Relaxed structures: Al0.8125Ga0.1875N/Al0.1875Ga0.8125N on AlN(0001)

Each layer is strained to the substrate's lattice, and an alloy is one quasirandom cell.

A superlattice of the two layers (Al25Ga23N48), relaxed in r2SCAN:
96
Lattice="6.204 0 0 -3.102 5.3728 0 0 0 30.6796" pbc="T T T"
N -0.001 1.789 0.672
N 3.102 1.792 0.663
N -1.554 4.475 0.663
N 1.553 4.475 0.664
Al 1.552 0.894 1.255
Al 4.651 0.894 1.257
Al 0 3.582 1.257
Al 3.101 3.58 1.261
N 1.554 0.896 3.141
N 4.649 0.895 3.145
N 0 3.582 3.148
N 3.101 3.578 3.148
Al 0.001 1.788 3.742
Al -1.553 4.479 3.744
Al 1.552 4.478 3.748
Al 3.1 1.789 3.758
N 0.002 1.752 5.625
N -1.584 4.498 5.627
N 1.582 4.495 5.634
N 3.099 1.789 5.655
Al 4.655 0.897 6.25
Al 3.104 3.582 6.25
Al 1.548 0.894 6.26
Ga -0.004 3.579 6.27
N 4.689 0.917 8.136
N 3.137 3.603 8.136
N 1.516 0.876 8.158
N -0.033 3.563 8.219
Al 0.002 1.785 8.804
Ga 3.103 1.792 8.8
Al -1.556 4.483 8.802
Ga 1.559 4.483 8.81
N 0 1.788 10.703
N -1.554 4.48 10.699
N 3.103 1.792 10.753
N 1.554 4.48 10.76
Al 1.547 0.892 11.324
Al 4.658 0.899 11.335
Al -0.006 3.58 11.317
Al 3.109 3.586 11.331
N 1.551 0.893 13.215
N 4.653 0.897 13.222
N -0.003 3.584 13.211
N 3.105 3.584 13.214
Al 0.001 1.793 13.813
Al 3.102 1.795 13.819
Al -1.552 4.477 13.823
Al 1.553 4.476 13.816
N 0.001 1.793 15.691
N 3.102 1.831 15.709
N -1.583 4.459 15.711
N 1.584 4.458 15.707
Ga 1.552 0.896 16.371
Ga 4.652 0.895 16.368
Ga 0.001 3.584 16.373
Al 3.102 3.583 16.358
N 1.551 0.896 18.318
N 4.653 0.896 18.316
N 0 3.583 18.322
N 3.102 3.584 18.258
Ga 0 1.791 18.987
Ga 3.102 1.8 18.973
Ga -1.559 4.475 18.979
Ga 1.559 4.475 18.979
N 0 1.789 20.936
N 3.102 1.792 20.924
N -1.553 4.48 20.934
N 1.554 4.48 20.934
Ga 1.553 0.899 21.609
Ga 4.651 0.899 21.609
Ga 0 3.582 21.601
Ga 3.102 3.58 21.604
N 3.102 3.541 23.549
N 1.554 0.933 23.575
N 4.65 0.933 23.575
N 0 3.545 23.554
Al 0 1.788 24.18
Al 3.102 1.791 24.192
Ga -1.553 4.476 24.202
Ga 1.553 4.476 24.202
N 0 1.79 26.068
N 3.102 1.83 26.09
N -1.585 4.457 26.152
N 1.585 4.457 26.152
Ga 1.552 0.902 26.769
Ga 4.652 0.902 26.769
Ga 0 3.573 26.779
Al 3.102 3.572 26.772
N 1.551 0.897 28.719
N 4.653 0.897 28.719
N 0 3.577 28.726
N 3.102 3.577 28.666
Ga 0 1.788 29.397
Ga 3.102 1.797 29.386
Ga -1.559 4.472 29.381
Ga 1.558 4.472 29.381
